Nb3W2Mo3 (P-1)

The starting structure is a guess, made by putting other elements into another crystal's structure, and relaxing or resizing it with learned potentials.

r2SCAN: meta-GGA DFT (our DFT code), gave the structure
PBEsol: plane-wave DFT (our DFT code), relaxed for itself
PET-OMAD-S: machine-learned potential, relaxed for itself

Computing times, on virtual CPUs of a shared Intel Xeon server
Method | k-points | One run
r2SCAN (our DFT code) | 11×8×4 | 1.8 min on 2 CPUs
r2SCAN (VASP) | 11×8×4 | not given
PBEsol (our DFT code) | 11×8×4 | 99 s on 1 CPU
r2SCAN+SOC (our DFT code) | 11×8×4 | 84 s on 6 CPUs
HSE06 (our DFT code) | 10×8×4 | 92 s on 8 CPUs
HISS (our DFT code) | 10×8×4 | 3.7 min on 8 CPUs
PET-OMAD-S | n/a | under 1 s on 1 CPU
One run is the wall time to compute the 8-atom cell from scratch, at fixed geometry with those k-points, plus any analysis of its bands, orbitals and charges, which differs between methods.

To within 0.02 Å, the relaxed crystal has the higher symmetry Immm. In a test of crystals so near a higher symmetry, about one in twenty had stopped over 1 meV per atom short of its minimum. The density of states is a broadened average over interpolated bands, and can be 20% or more from the value at the Fermi level itself.

The crystal is triclinic (P-1). Its primitive cell in POSCAR format:
Nb3W2Mo3
1.0
-3.1993 -0.0008 -0.0007
0.0011 4.5186 -0.0005
1.5972 -2.2578 -9.1116
Nb Mo W
3 3 2
Direct
0 0 0
0.1248 0.6249 0.2495
0.8752 0.3751 0.7505
0.5 0.5 0
0.3717 0.8718 0.7435
0.6283 0.1282 0.2565
0.7524 0.7523 0.5047
0.2476 0.2477 0.4953

Property | r2SCAN | PBEsol | PET-OMAD-S
Formation energy (eV/atom) | −0.120 | −0.117 | −0.096
Volume per atom (Å³) | 16.47 | 16.13 | 16.17
Bulk modulus (GPa) | n/a | 254 | 225
Density of states at E_F (states/eV per atom) | 0.45 | 0.47 | n/a
Shear modulus (GPa) | n/a | 112 | 81
Debye temperature from elasticity (K) | n/a | 402 | 344
Highest phonon at Γ (cm⁻¹) | n/a | 265 | 258

It has no band gap in r2SCAN, and the states at the Fermi level are mainly Mo d and Nb d. It has none in HSE06 or HISS either.

At 0 K, PBEsol finds no imaginary vibration at the zone centre.